Relaxed structures: amorphous SiO2/HfO2 with an oxide layer of 75% Dy and 25% Mg

Each slab has the added oxide between SiO2 below and HfO2 above. Learned potentials melted, quenched and relaxed it. DFT then relaxed only its middle, for up to 12 steps.

A slab (Dy6Hf24Mg2O107Si24), relaxed in r2SCAN:
163
Lattice="10.5 0 0 0 10.5 0 0 0 29" pbc="T T F"
O 4.816 9.271 5.266
O 5.303 1.534 5.392
O 2.946 6.941 5.489
O 7.318 10.379 5.477
O 1.127 8.597 5.58
O 5.71 4.229 5.693
Si 5.718 0.02 5.84
O 1.994 0.681 5.91
O 5.503 6.865 5.974
Si 4.252 7.87 5.982
O 0.053 6.23 6.056
O 3.381 3.003 6.24
O 7.854 5.862 6.192
Si 1.434 7.113 6.175
O 9.991 10.393 6.183
O 0.699 2.908 6.35
Si 5.011 2.874 6.274
Si 1.025 9.971 6.409
Si 8.499 0.38 6.489
O 8.59 2.023 6.467
Si 6.28 5.552 6.48
Si 2.096 2.129 6.665
Si 9.253 5.872 7.024
Si 9.8 2.844 7.197
O 3.852 8.416 7.449
O 5.594 0.103 7.463
O 9.397 4.352 7.563
O 5.571 2.79 7.819
O 1.685 7.072 7.794
O 1.512 9.627 7.939
O 8.112 10.235 7.932
O 6.005 5.307 8.081
O 2.183 1.842 8.27
O 9.069 6.907 8.288
Si 2.499 8.381 8.33
O 10.091 1.973 8.533
Si 6.66 10.375 8.645
Si 5.738 3.947 8.958
Si 0.992 1.677 9.37
O 6.736 1.184 9.65
O 6.518 9.098 9.657
O 4.261 3.881 9.789
Si 9.325 7.014 9.859
O 2.872 8.31 9.884
O 6.928 4.126 10.015
O 0.609 0.34 10.176
O 10.291 5.801 10.314
O 9.814 8.512 10.253
O 1.696 2.665 10.435
O 7.807 6.823 10.419
Si 2.965 3.585 10.819
O 5.217 7.233 10.847
Si 6.704 7.936 10.805
Si 10.042 9.951 11.02
Si 7.379 1.286 11.145
O 2.237 5.073 11.084
O 8.639 0.28 11.187
Si 3.847 8.115 11.188
Si 7.201 4.263 11.606
Si 0.652 5.288 11.628
O 7.968 2.748 11.694
O 4.194 9.504 11.877
O 6.195 1.073 12.211
O 3.559 3.237 12.27
O 0.236 3.933 12.348
O 3.123 7.194 12.297
O 7.19 8.364 12.31
O 5.833 4.378 12.42
Mg 4.031 5.379 12.405
O 8.236 5.13 12.508
O 0.103 9.654 12.473
O 0.359 6.534 12.663
Dy 1.459 8.257 13.313
Dy 5.751 9.771 13.344
Dy 5.194 2.573 13.648
Dy 9.143 3.343 13.598
Dy 8.8 7.008 13.68
O 3.938 5.511 14.335
O 5.027 8.053 14.52
O 7.402 2.129 14.551
O 4.56 0.576 14.662
O 10.379 8.054 14.884
Si 3.973 6.955 15.044
O 2.467 7.535 15.224
O 9.309 5.065 15.254
O 7.166 9.761 15.425
O 7.522 6.972 15.515
O 9.9 2.551 15.594
O 4.564 2.869 15.8
Hf 8.086 0.966 16.015
O 1.34 4.436 16.002
Si 10.316 4.036 16.123
Dy 3.447 4.544 16.344
Hf 6.114 8.21 16.337
O 4.595 6.644 16.532
Hf 4.593 1.03 16.561
Hf 0.895 7.875 16.61
Hf 8.325 6.024 17.083
O 1.576 9.674 17.089
O 4.665 9.485 17.178
O 6.542 1.167 17.289
O 9.482 0.539 17.413
O 6.799 4.795 17.542
O 9.681 4.352 17.612
O 9.883 7.13 17.574
O 3.038 1.104 17.922
O 6.993 7.638 18.102
Hf 0.79 0.699 18.202
O 2.299 7.463 18.188
O 3.157 4.374 18.435
Hf 3.219 9.333 18.669
O 0.889 2.498 19.091
O 5.264 2.586 19.316
Hf 6.512 4.237 19.348
Hf 6.744 1.188 19.365
Mg 3.175 2.594 19.397
Hf 3.022 6.059 19.434
O 8.07 2.66 19.463
Hf 10.031 3.9 19.541
O 4.373 7.842 19.538
O 1.523 10.158 19.73
Hf 6.281 8.406 19.816
O 7.725 9.981 19.817
O 5.044 10.213 19.817
O 8.309 5.156 19.914
O 1.14 5.172 19.954
O 4.918 5.319 19.999
O 3.013 1.371 21.543
O 6.509 1.368 21.544
O 10.013 1.367 21.549
O 3.015 6.621 21.551
O 6.511 6.618 21.553
O 10.01 6.617 21.553
O 3.008 4.095 21.745
O 6.509 4.093 21.745
O 10.014 4.09 21.744
O 3.009 9.346 21.748
O 6.511 9.34 21.743
O 10.01 9.342 21.74
Hf 1.26 5.206 22.038
Hf 4.759 5.208 22.038
Hf 8.262 5.207 22.035
Hf 1.259 10.458 22.03
Hf 4.762 10.455 22.031
Hf 8.26 10.456 22.03
Hf 3.01 2.618 23.13
Hf 6.508 2.62 23.128
Hf 10.011 2.621 23.131
Hf 3.01 7.871 23.135
Hf 6.511 7.869 23.135
Hf 10.011 7.873 23.132
O 1.268 1.325 23.503
O 4.762 1.325 23.502
O 8.253 1.328 23.5
O 1.267 6.578 23.507
O 4.761 6.575 23.512
O 8.262 6.577 23.509
O 1.258 3.765 23.563
O 4.756 3.765 23.559
O 8.262 3.767 23.555
O 1.256 9.018 23.557
O 4.762 9.015 23.556
O 8.261 9.019 23.556

A slab (Dy6Hf24Mg2O107Si24), relaxed in r2SCAN:
163
Lattice="10.5 0 0 0 10.5 0 0 0 29" pbc="T T F"
O 3.835 1.949 5.481
O 5.42 7.312 5.48
O 7.179 9.641 5.642
O 4.566 9.791 5.564
O 4.214 4.76 5.728
O 2.009 0.063 5.915
O 2.869 7.014 6.019
O 0.617 8.298 5.972
Si 5.799 8.831 6.046
O 9.753 10.49 5.973
Si 3.579 0.453 6.124
O 0.619 5.64 6.107
Si 4.319 6.324 6.223
O 7.817 1.751 6.331
Si 3.627 3.347 6.327
Si 8.202 0.136 6.453
O 2.006 3.444 6.505
Si 0.658 9.84 6.469
O 9.778 3.491 6.615
Si 1.352 7.005 6.568
Si 0.667 4.243 6.937
Si 8.435 2.931 7.315
O 5.976 8.555 7.639
O 3.978 0.544 7.702
O 4.425 3.103 7.723
O 7.401 4.099 7.838
O 4.625 6.351 7.826
O 8.092 10.269 8.048
O 0.725 9.852 8.078
O 1.272 7.04 8.201
O 0.771 4.534 8.536
Si 4.677 1.736 8.561
O 8.822 2.155 8.682
Si 5.634 7.336 8.652
O 6.238 1.427 8.885
Si 7.788 0.97 9.096
O 6.863 6.361 9.102
Si 7.21 4.795 9.271
Si 1.3 5.845 9.324
Si 0.835 9.538 9.666
O 8.643 4.712 9.928
O 4.921 8.137 9.866
O 3.882 1.793 9.963
O 2.763 5.801 10.034
O 2.395 9.229 10.048
O 10.315 8.352 10.103
O 6.108 4.009 10.164
O 0.25 0.24 10.638
O 0.314 5.947 10.573
O 8.096 0.638 10.651
Si 3.78 8.816 10.807
Si 9.482 5.212 11.19
Si 4.033 1.327 11.502
O 4.371 10.196 11.508
Si 9.385 0.253 11.572
Si 3.178 6.006 11.604
Si 9.887 7.863 11.608
O 8.797 6.636 11.739
Si 5.747 3.967 11.75
O 4.421 4.954 11.909
O 3.496 7.592 11.856
O 9.841 3.992 12.095
O 8.991 9.222 12.146
O 5.133 2.442 12.15
O 2.724 1.631 12.36
O 6.918 4.423 12.709
O 2.127 5.432 12.672
O 0.504 7.777 12.725
O 9.705 1.064 12.919
Mg 1.161 1.133 13.402
Dy 2.978 3.593 13.544
Dy 9.467 3.294 14.042
O 1.104 2.921 14.211
Mg 9.021 8.932 14.179
O 9.468 5.455 14.418
Dy 0.901 6.37 14.392
Dy 7.246 5.787 14.521
O 5.101 6.943 14.696
O 5.107 4.341 14.837
O 1.69 0.006 14.879
O 4.598 0.949 15.129
O 2.789 5.094 15.222
O 7.625 8.038 15.185
O 10.475 8.349 15.225
Dy 5.698 9.418 15.35
O 7.639 3.768 15.424
Si 4.32 5.715 15.357
O 2.438 7.886 15.426
O 7.229 0.824 15.47
Si 1.348 9.094 15.53
Hf 5.905 2.452 15.552
Dy 2.991 0.885 16.803
O 4.241 2.842 16.907
O 4.178 6.011 17.001
O 6.799 5.953 17.033
O 4.15 9.309 16.983
O 9.284 2.45 17.126
O 1.619 2.655 17.183
O 9.262 5.999 17.19
O 1.495 9.419 17.162
O 9.218 9.602 17.189
O 1.572 6.034 17.314
O 6.697 9.451 17.278
O 6.703 2.505 17.402
Hf 8.158 7.779 17.389
Hf 8.064 0.758 17.489
Hf 8.159 4.24 17.481
Hf 2.749 4.29 17.519
Hf 2.845 7.734 17.564
O 4.298 0.809 18.669
Hf 0.243 2.452 18.698
Hf 5.574 6.015 18.699
Hf 5.293 2.553 18.824
Hf 0.141 6.022 18.754
Hf 5.356 9.548 18.757
Hf 0.152 9.617 18.77
O 9.602 4.223 18.937
O 9.593 7.803 18.897
O 9.503 0.799 19.016
O 4.261 4.343 18.954
O 4.34 7.697 18.95
O 1.525 0.747 19.144
O 6.905 7.668 19.108
O 6.802 0.712 19.186
O 1.598 4.262 19.203
O 6.858 4.324 19.151
O 1.616 7.824 19.192
O 0.447 2.507 20.848
O 5.692 2.523 20.847
O 0.451 6.01 20.85
O 5.696 6.013 20.847
O 0.444 9.516 20.843
O 5.694 9.511 20.84
O 2.971 2.517 21.047
O 8.221 2.517 21.042
O 2.974 6.014 21.043
O 8.226 6.011 21.037
O 2.971 9.516 21.035
O 8.218 9.512 21.046
Hf 1.856 0.765 21.329
Hf 7.108 0.765 21.329
Hf 1.858 4.265 21.334
Hf 7.105 4.265 21.332
Hf 1.858 7.765 21.327
Hf 7.107 7.76 21.328
Hf 4.442 2.516 22.433
Hf 9.692 2.512 22.43
Hf 4.443 6.015 22.433
Hf 9.691 6.011 22.43
Hf 4.442 9.514 22.423
Hf 9.694 9.512 22.428
O 0.485 0.76 22.802
O 5.734 0.766 22.795
O 0.485 4.26 22.804
O 5.736 4.268 22.807
O 0.485 7.767 22.797
O 5.736 7.765 22.799
O 3.295 0.763 22.854
O 8.545 0.765 22.856
O 3.294 4.268 22.864
O 8.544 4.265 22.858
O 3.295 7.769 22.854
O 8.545 7.758 22.856

A slab (Dy6Hf24Mg2O107Si24), relaxed in r2SCAN:
163
Lattice="10.5 0 0 0 10.5 0 0 0 29" pbc="T T F"
O 3.696 0.195 5.338
O 1.957 2.213 5.376
O 0.95 10.071 5.425
O 6.264 9.827 5.538
O 7.103 7.134 5.711
O 8.821 9.131 5.721
Si 2.177 0.62 5.798
O 6.562 4.452 5.806
O 9.173 5.46 5.802
O 1.336 4.87 5.892
O 0.394 7.495 6.053
Si 5.102 0.3 6.194
Si 2.313 3.588 6.242
O 3.919 3.954 6.15
Si 7.601 5.665 6.248
Si 7.304 8.705 6.166
Si 10.387 9.056 6.209
O 5.554 1.892 6.314
Si 0.138 5.901 6.403
Si 5.445 3.518 6.608
O 2.238 0.575 7.406
O 4.855 10.169 7.679
O 2.057 3.175 7.79
O 6.982 8.707 7.78
O 10.259 9.547 7.752
O 7.612 5.646 7.871
O 0.058 5.784 8.017
O 5.776 3.847 8.198
Si 1.889 1.726 8.474
Si 5.565 8.991 8.544
O 4.657 7.613 8.584
O 0.335 1.472 8.87
Si 6.919 4.729 9.002
Si 10.296 10.442 9.08
O 8.592 0.222 9.504
O 3.704 5.546 9.528
O 2.996 1.414 9.613
Si 0.588 5.813 9.576
Si 4.856 6.614 9.837
O 5.866 1.459 9.891
O 7.883 3.776 9.926
O 1.34 7.218 9.907
O 6.25 5.8 9.986
O 6.133 9.452 9.966
O 1.507 4.572 10.159
Si 7.09 0.262 10.279
O 0.411 9.67 10.288
Si 4.349 1.744 10.486
O 9.836 5.849 10.634
Si 3.069 4.633 10.69
O 3.984 3.316 10.813
Si 1.412 8.539 10.824
O 2.83 9.165 11.034
O 4.746 7.32 11.272
Si 7.99 3.404 11.501
O 7.255 0.362 11.851
O 4.243 0.962 11.912
O 9.252 2.417 11.857
O 3.213 5.414 12.121
Si 9.663 5.682 12.223
O 6.613 3.114 12.256
O 8.36 4.747 12.431
O 0.812 8.462 12.393
Si 4.26 6.59 12.626
Dy 2.688 10.21 12.875
O 0.459 5.057 12.985
O 9.217 7.022 13.027
O 0.515 0.79 13.269
Dy 5.982 1.305 13.313
Si 9.68 1.752 13.285
O 5.534 5.986 13.442
Si 10.154 8.296 13.517
O 3.529 7.662 13.589
Mg 6.662 4.441 13.724
O 9.139 9.379 14.068
O 8.354 1.344 14.166
O 10.289 2.909 14.341
Si 0.837 4.176 14.314
O 2.306 3.567 14.441
O 3.74 1.29 14.544
O 0.388 7.701 14.834
O 5.826 3.106 15.027
O 6.06 10.336 15.001
O 2.385 9.714 15.12
Dy 1.044 0.912 15.477
O 7.511 5.141 15.5
Dy 2.417 7.298 15.465
Dy 5.678 6.66 15.57
Hf 8.077 10.315 15.556
Hf 3.923 3.201 15.717
O 0.463 5.038 15.66
Dy 9.188 6.589 15.714
O 4.016 5.232 15.844
Hf 4.276 10.409 15.921
O 7.555 8.261 16.088
O 4.356 8.321 16.159
O 9.828 0.288 16.573
Hf 7.459 3.453 16.85
O 7.312 1.293 17.04
O 1.999 2.353 16.96
O 4.423 1.527 17.099
Mg 0.542 3.681 17.182
O 9.329 2.86 17.301
O 2.505 7.116 17.638
O 9.238 7.124 17.715
O 5.758 6.823 17.844
O 2.923 10.019 17.945
O 5.882 3.391 18.073
Hf 4.087 8.322 18.197
Hf 7.488 8.251 18.18
O 5.706 9.678 18.245
O 7.837 4.808 18.394
Hf 9.235 1.137 18.538
O 8.473 9.813 18.638
Hf 2.522 1.29 18.705
Hf 5.913 1.275 18.712
O 0.638 4.732 18.732
O 3.894 4.694 19.035
Hf 5.786 5.258 19.171
Hf 2.276 5.87 19.218
Hf 9.477 5.863 19.247
O 0.608 1.558 19.315
O 7.639 1.866 19.596
O 4.161 1.786 19.662
O 0.596 7.037 19.745
O 7.62 6.988 19.726
O 4.024 7.163 19.756
O 2.353 0.582 21.305
O 5.858 0.583 21.305
O 9.357 0.582 21.306
O 2.361 5.833 21.305
O 5.863 5.832 21.302
O 9.358 5.831 21.304
O 2.362 3.11 21.505
O 5.864 3.111 21.502
O 9.361 3.11 21.503
O 2.361 8.361 21.499
O 5.86 8.36 21.497
O 9.361 8.36 21.499
Hf 0.61 1.998 21.791
Hf 4.113 2 21.79
Hf 7.611 1.998 21.791
Hf 0.611 7.249 21.787
Hf 4.11 7.249 21.785
Hf 7.611 7.248 21.784
Hf 2.362 4.584 22.892
Hf 5.864 4.587 22.889
Hf 9.361 4.584 22.891
Hf 2.36 9.836 22.89
Hf 5.859 9.833 22.889
Hf 9.359 9.835 22.889
O 0.608 0.63 23.264
O 4.108 0.631 23.261
O 7.609 0.631 23.266
O 0.61 3.438 23.319
O 4.114 3.44 23.316
O 7.612 3.441 23.316
O 0.612 5.879 23.26
O 4.113 5.88 23.259
O 7.611 5.883 23.262
O 0.61 8.689 23.312
O 4.111 8.688 23.312
O 7.608 8.69 23.309

A slab (Dy6Hf24Mg2O107Si24), relaxed in r2SCAN:
163
Lattice="10.5 0 0 0 10.5 0 0 0 29" pbc="T T F"
O 8.274 3.358 5.221
O 6.327 1.685 5.303
O 5.627 4.313 5.537
O 10.084 5.055 5.63
O 4.597 10.316 5.662
O 1.891 0.118 5.761
Si 6.782 3.162 5.793
O 0.167 2.249 5.936
Si 9.652 3.538 6.077
O 1.067 7.062 6.083
O 9.02 7.674 6.103
O 9.786 10.264 6.062
Si 5.993 0.391 6.23
O 7.184 9.766 6.165
O 3.271 8.268 6.302
O 3.303 5.57 6.378
Si 10.114 6.482 6.441
Si 3.222 9.884 6.383
Si 0.534 0.724 6.465
Si 8.67 9.215 6.593
Si 4.653 4.762 6.802
Si 2.508 6.942 6.795
O 6.888 3.154 7.421
O 4.352 3.371 7.639
O 9.363 3.619 7.66
O 5.704 0.952 7.754
O 5.41 5.811 7.768
O 3.261 10.345 7.935
O 9.987 6.098 8.033
O 0.81 0.624 8.094
Si 5.638 2.513 8.227
O 8.748 9.251 8.215
O 2.224 7.022 8.387
Si 9.175 4.836 8.699
O 6.569 7.898 8.713
Si 2.168 0.381 8.984
O 7.698 5.417 8.963
Si 6.348 6.304 8.968
Si 7.753 8.803 9.409
O 2.896 1.677 9.589
O 5.853 2.704 9.802
O 1.584 4.76 9.753
Si 1.851 6.359 9.809
O 1.934 9.764 10.137
O 9.65 4.294 10.216
O 8.597 7.706 10.206
O 5.608 6.377 10.418
O 7.322 9.979 10.433
O 0.602 7.09 10.511
O 3.083 6.494 10.832
Si 0.658 4.091 10.941
Si 2.671 2.033 11.153
O 1.136 2.528 11.157
Si 4.467 7.153 11.296
Si 9.744 7.46 11.273
O 4.176 8.808 11.325
Si 5.495 2.544 11.38
O 3.889 3.046 11.536
Si 2.777 9.663 11.527
O 5.71 0.994 11.824
O 2.949 0.696 12.015
Si 7.04 10.468 12.007
O 9.89 8.823 12.17
O 6.186 3.627 12.321
O 9.087 6.417 12.294
O 0.833 4.678 12.398
Dy 8.158 4.502 12.743
O 1.934 8.972 12.693
O 8.102 0.866 12.776
O 4.739 6.798 12.823
O 6.784 9.088 12.891
Dy 3.877 4.754 13.443
Si 0.478 9.087 13.398
Mg 5.052 8.556 13.724
O 9.394 3.286 13.89
Dy 8.361 7.79 13.97
O 2.977 2.909 14.213
O 0.27 7.646 14.197
O 7.417 5.862 14.262
O 10.405 10.253 14.281
Dy 0.989 3.713 14.525
O 2.153 5.691 14.601
Dy 8.95 1.394 14.743
O 4.616 10.185 14.692
O 5.133 4.487 15.097
Dy 4.744 1.849 15.177
Si 1.51 7.061 15.183
O 2.482 8.323 15.303
O 4.979 7.594 15.487
Hf 6.099 6.063 15.802
O 7.059 1.953 15.962
O 0.187 2.237 16.029
O 7.646 7.759 16.01
Hf 3.918 9.328 16.35
O 0.667 6.682 16.511
O 3.831 0.885 16.822
O 5.556 9.127 17.731
Hf 7.29 2.618 17.843
O 5.431 3.575 17.811
O 9.11 3.891 17.774
O 2.051 8.885 17.848
O 9.27 9.132 17.806
O 6.344 6.214 17.878
Hf 7.397 8.02 17.926
Hf 0.204 2.485 17.971
O 2.068 3.405 17.951
Hf 0.308 7.72 18.156
O 8.89 1.406 18.334
Mg 3.826 2.349 18.279
O 8.843 6.798 18.709
O 3.72 5.94 18.948
O 6.381 1.304 18.968
O 0.672 0.821 19.078
Hf 5.388 4.916 19.291
O 0.662 6.096 19.279
Hf 2.214 4.792 19.42
Hf 9.232 4.993 19.441
Hf 9.3 10.303 19.415
O 3.707 0.831 19.461
Hf 2.233 10.02 19.482
Hf 5.415 10.198 19.474
O 7.367 4.036 19.778
O 7.397 9.169 19.787
O 0.267 3.625 19.901
O 0.341 8.911 19.945
O 3.891 3.601 19.975
O 3.866 8.857 20.015
O 2.106 4.864 21.571
O 5.608 4.868 21.573
O 9.099 4.869 21.573
O 2.106 10.113 21.567
O 5.607 10.117 21.568
O 9.098 10.117 21.568
O 2.11 2.338 21.762
O 5.611 2.34 21.768
O 9.109 2.341 21.766
O 2.109 7.587 21.764
O 5.609 7.589 21.768
O 9.108 7.59 21.766
Hf 0.359 8.701 22.05
Hf 0.359 3.453 22.054
Hf 3.859 3.453 22.053
Hf 7.359 3.458 22.057
Hf 3.861 8.702 22.051
Hf 7.358 8.707 22.054
Hf 2.109 0.866 23.149
Hf 5.61 0.867 23.153
Hf 9.108 0.868 23.152
Hf 2.109 6.116 23.154
Hf 5.61 6.117 23.158
Hf 9.107 6.118 23.157
O 0.358 4.822 23.525
O 3.859 4.822 23.527
O 7.357 4.824 23.535
O 0.356 10.072 23.519
O 3.858 10.071 23.522
O 7.357 10.073 23.53
O 0.36 2.013 23.579
O 3.858 2.012 23.58
O 7.36 2.015 23.58
O 0.36 7.264 23.58
O 3.858 7.264 23.581
O 7.36 7.266 23.582

A slab (Dy6Hf24Mg2O107Si24), relaxed in r2SCAN:
163
Lattice="10.5 0 0 0 10.5 0 0 0 29" pbc="T T F"
O 10.432 10.447 5.029
O 2.629 0.649 5.13
O 0.204 5.222 5.127
O 2.8 4.302 5.247
O 7.85 9.579 5.152
O 0.784 2.546 5.308
O 8.093 5.905 5.318
O 5.471 4.987 5.359
O 6.049 7.687 5.512
O 9.876 7.841 5.481
O 5.212 10.276 5.526
Si 1.084 0.961 5.611
Si 1.238 4.073 5.708
Si 9.383 9.387 5.722
O 4.524 2.376 5.842
Si 6.55 6.152 5.825
Si 9.622 6.257 5.828
Si 4.257 4.004 5.942
Si 6.425 9.243 5.91
Si 4.026 0.804 5.999
O 1.032 0.646 7.198
O 1.184 4.244 7.32
O 9.28 9.691 7.327
O 6.723 6.075 7.42
O 9.85 6.064 7.446
O 3.598 0.367 7.532
O 4.113 4.438 7.499
O 6.734 9.429 7.512
Si 2.177 0.593 8.321
Si 0.467 5.274 8.34
Si 8.024 10.09 8.276
O 7.815 1.216 8.366
O 5.628 2.714 8.646
Si 4.753 4.053 8.928
Si 6.597 6.398 8.962
O 1.641 6.21 9.089
O 1.886 9.645 9.106
O 2.075 1.76 9.342
Si 6.995 2.212 9.326
O 5.85 7.768 9.323
O 10.189 8.135 9.447
O 7.964 3.472 9.522
O 5.754 5.167 9.589
O 8.08 6.628 9.567
O 10.346 4.489 9.66
O 8.079 9.432 9.748
O 3.57 3.924 10.005
Si 0.816 9.066 10.126
Si 8.747 7.977 10.16
Si 2.308 6.667 10.52
O 3.777 7.308 10.537
Mg 1.195 2.706 10.648
Si 9.073 3.928 10.611
O 6.668 1.488 10.738
Si 5.176 8.082 10.76
O 5.132 9.698 10.936
O 9.811 2.59 11.233
O 1.476 7.939 11.168
O 0.246 10.096 11.233
Si 3.356 4.206 11.609
O 2.293 5.471 11.594
Si 5.897 0.415 11.721
O 8.377 4.769 11.76
O 8.781 7.912 11.753
O 6.063 7.441 11.991
O 2.443 2.987 12.155
Dy 9.28 0.829 12.375
O 4.72 4.402 12.36
O 7.231 10.285 12.454
O 4.927 1.147 12.733
Dy 6.575 5.244 12.885
Dy 1.178 9.197 13.149
Hf 7.548 8.438 13.233
O 3.277 9.316 13.37
O 0.925 0.844 13.492
Dy 3.189 1.679 13.778
O 9.347 9.117 14.051
O 6.88 3.538 14.308
O 8.606 1.337 14.396
O 7.38 6.864 14.508
O 5.781 8.894 14.454
Si 4.201 9.274 14.68
O 5.104 5.457 14.951
O 0.374 6.694 14.96
Si 8.033 2.687 15.085
O 9.386 3.493 15.296
O 3.772 0.112 15.517
Dy 0.156 1.508 15.498
O 3.974 2.803 15.563
O 1.099 9.627 15.622
O 1.41 3.28 15.672
Mg 0.19 4.881 15.702
Hf 10.186 8.274 15.672
Hf 5.766 7.124 15.759
O 3.889 8.118 15.823
Hf 5.607 3.836 15.989
O 7.153 2.408 16.475
Hf 2.72 9.788 17.15
Hf 2.67 3.175 17.171
O 6.573 5.425 17.152
O 6.761 7.995 17.31
O 9.701 1.129 17.405
O 1.945 1.216 17.383
O 1.992 5.197 17.425
O 9.636 5.168 17.452
O 9.409 8.114 17.495
O 1.761 7.94 17.602
O 4.481 3.852 17.814
Hf 8.244 6.521 18.008
Si 2.542 6.571 18.15
O 4.297 9.678 18.257
O 4.144 6.694 18.425
Dy 7.816 1.653 18.52
Hf 5.72 8.592 18.948
Hf 0.435 1.211 18.984
Hf 0.139 4.626 19.13
Hf 5.67 4.9 19.068
O 1.73 3.133 19.241
O 6.87 3.454 19.189
Hf 0.118 8.447 19.177
O 9.653 2.876 19.322
O 1.666 9.947 19.346
O 6.889 10.129 19.449
O 1.638 6.462 19.521
O 9.67 10.12 19.5
O 6.892 6.617 19.557
O 9.532 6.579 19.604
O 5.641 8.383 20.986
O 5.62 5.097 21.111
O 0.55 1.297 21.197
O 0.535 4.769 21.16
O 0.512 8.283 21.22
O 2.989 8.347 21.244
O 5.801 1.381 21.301
O 3.066 4.885 21.303
O 3.006 1.229 21.39
Hf 2.166 3.092 21.531
Hf 1.959 6.547 21.55
Hf 6.993 10.041 21.537
O 8.261 4.585 21.593
Hf 1.877 10.043 21.614
Hf 7.202 6.412 21.721
O 8.237 8.437 21.764
O 8.312 0.953 22.189
Hf 7.113 2.89 22.679
Hf 4.476 8.32 22.659
Hf 9.84 4.771 22.777
Hf 4.596 5.021 22.812
Hf 9.898 8.112 22.815
Hf 4.528 1.133 22.911
Hf 10.073 1.433 22.91
O 3.752 3.097 22.982
O 0.837 3.096 23.057
O 0.646 6.523 23.119
O 3.333 6.637 23.148
O 5.824 6.849 23.095
O 5.771 9.856 23.107
O 8.706 6.463 23.238
O 3.221 9.98 23.22
O 0.244 10.008 23.263
O 8.924 3.043 23.619
O 6.284 4.376 23.599
O 6.054 1.824 23.919

A slab (Dy6Hf24Mg2O107Si24), relaxed in r2SCAN:
163
Lattice="10.5 0 0 0 10.5 0 0 0 29" pbc="T T F"
O 8.019 7.15 5.275
O 6.321 9.27 5.38
O 5.318 6.712 5.527
O 8.17 0.663 5.73
O 4.869 4.063 5.668
O 5.598 1.404 5.902
O 0.346 6.641 5.922
Si 6.573 7.713 5.853
O 3.066 2.214 6.08
Si 6.651 0.181 6.167
O 2.818 5.676 6.174
O 0.367 1.914 6.318
Si 4.449 5.534 6.268
Si 9.285 6.987 6.314
Si 4.62 2.615 6.4
O 8.524 3.012 6.5
Si 9.27 1.555 6.596
O 1.88 10.378 6.646
Si 1.857 1.486 6.877
Si 1.638 6.504 6.924
O 9.398 8.479 6.966
O 8.886 5.684 7.196
O 2.342 7.92 7.244
O 6.735 7.722 7.473
Si 8.494 4.187 7.612
O 6.513 10.289 7.765
O 9.37 0.597 7.919
O 4.791 5.529 7.863
Si 1.972 9.331 7.879
O 4.869 2.918 8.002
Si 9.541 9.507 8.222
O 7.057 4.287 8.312
O 1.124 5.967 8.391
O 2.27 1.735 8.465
O 9.59 3.572 8.64
Si 6.81 8.898 8.583
Si 5.484 4.293 8.657
O 0.569 9.319 8.715
O 3.149 9.835 8.871
O 8.327 9.082 9.227
Si 2.877 0.768 9.642
O 5.707 8.691 9.706
Si 0.866 6.149 9.983
O 4.303 1.273 10.229
Si 9.572 3.69 10.29
O 5.481 4.363 10.282
O 10.49 7.414 10.363
O 0.173 4.827 10.628
O 2.391 6.35 10.575
O 1.874 0.424 10.821
O 8.085 3.994 10.89
O 10.109 2.325 10.98
Dy 0.74 9.194 11.247
Si 5.574 8.644 11.309
Si 6.549 3.928 11.492
Si 5.033 1.206 11.663
O 4.117 8.058 11.68
O 6.175 2.333 11.787
O 6.802 7.864 11.933
O 5.742 10.215 11.894
Si 2.969 6.947 11.956
O 9.807 0.003 12.236
Si 10.224 1.582 12.409
O 1.749 7.772 12.675
O 3.917 1.342 12.83
O 6.41 4.78 12.845
O 3.499 5.751 12.889
O 1.197 1.818 13.104
Dy 7.987 9.289 13.195
O 9.039 7.328 13.333
O 9.069 2.208 13.383
Mg 7.056 6.551 13.53
Si 2.69 1.895 13.739
O 3.117 3.43 14.112
O 1.193 5.342 14.119
Si 2.764 5.037 14.164
Hf 0.258 7.199 14.152
O 6.572 8.296 14.493
O 0.456 9.141 14.636
O 7.585 0.363 14.748
Si 8.43 1.741 14.825
O 2.765 1.009 15.091
O 7.413 2.919 15.314
O 7.19 5.681 15.449
Dy 5.558 4.321 15.531
O 3.608 5.534 15.457
O 3.422 8.768 15.646
Dy 5.478 9.614 15.599
O 9.795 1.817 15.777
Dy 8.942 4.607 15.844
Hf 1.809 9.851 15.812
O 10.147 6.544 15.911
Dy 3.44 7.062 17.226
O 1.343 8.515 17.338
O 5.305 3.004 17.364
O 5.474 8.284 17.357
O 1.572 0.638 17.534
O 5.318 5.637 17.547
O 5.231 0.416 17.551
O 8.479 0.453 17.742
O 8.508 3.015 17.697
O 8.657 5.622 17.744
O 1.586 5.838 17.698
O 8.605 8.161 17.664
Hf 10.162 1.63 17.795
Mg 3.569 1.623 17.939
Hf 10.385 7.045 17.91
Hf 6.947 6.985 17.967
Hf 6.835 1.797 18.071
O 0.161 3.29 18.829
O 3.22 3.311 18.828
O 3.36 8.515 19.017
Hf 5.032 4.364 19.098
Hf 5.103 9.566 19.143
Hf 1.729 4.586 19.216
Hf 8.612 9.533 19.203
Hf 1.663 9.672 19.151
Hf 8.631 4.336 19.26
O 10.434 8.498 19.424
O 6.78 3.211 19.5
O 6.837 8.419 19.461
O 3.398 0.473 19.612
O 10.34 0.53 19.575
O 6.931 5.732 19.621
O 6.808 0.488 19.656
O 3.476 5.708 19.657
O 10.328 5.738 19.66
O 1.628 4.58 21.299
O 5.124 4.581 21.302
O 8.633 4.583 21.301
O 1.624 9.831 21.294
O 5.133 9.832 21.295
O 8.628 9.833 21.294
O 1.632 1.859 21.482
O 5.127 1.86 21.487
O 8.63 1.859 21.488
O 1.629 7.105 21.492
O 5.128 7.107 21.489
O 8.627 7.108 21.49
Hf 3.378 0.741 21.773
Hf 6.878 0.742 21.776
Hf 10.38 0.74 21.774
Hf 3.378 5.988 21.784
Hf 6.877 5.991 21.781
Hf 10.378 5.989 21.784
Hf 1.631 3.324 22.88
Hf 5.128 3.324 22.883
Hf 8.631 3.324 22.881
Hf 1.628 8.575 22.879
Hf 5.129 8.576 22.878
Hf 8.628 8.579 22.879
O 3.376 9.865 23.241
O 10.377 9.869 23.249
O 3.378 2.171 23.308
O 6.878 2.177 23.303
O 10.382 2.174 23.301
O 3.374 4.615 23.258
O 6.879 4.618 23.252
O 10.383 4.617 23.259
O 3.381 7.425 23.31
O 6.877 7.428 23.308
O 10.376 7.427 23.307
O 6.88 9.871 23.25
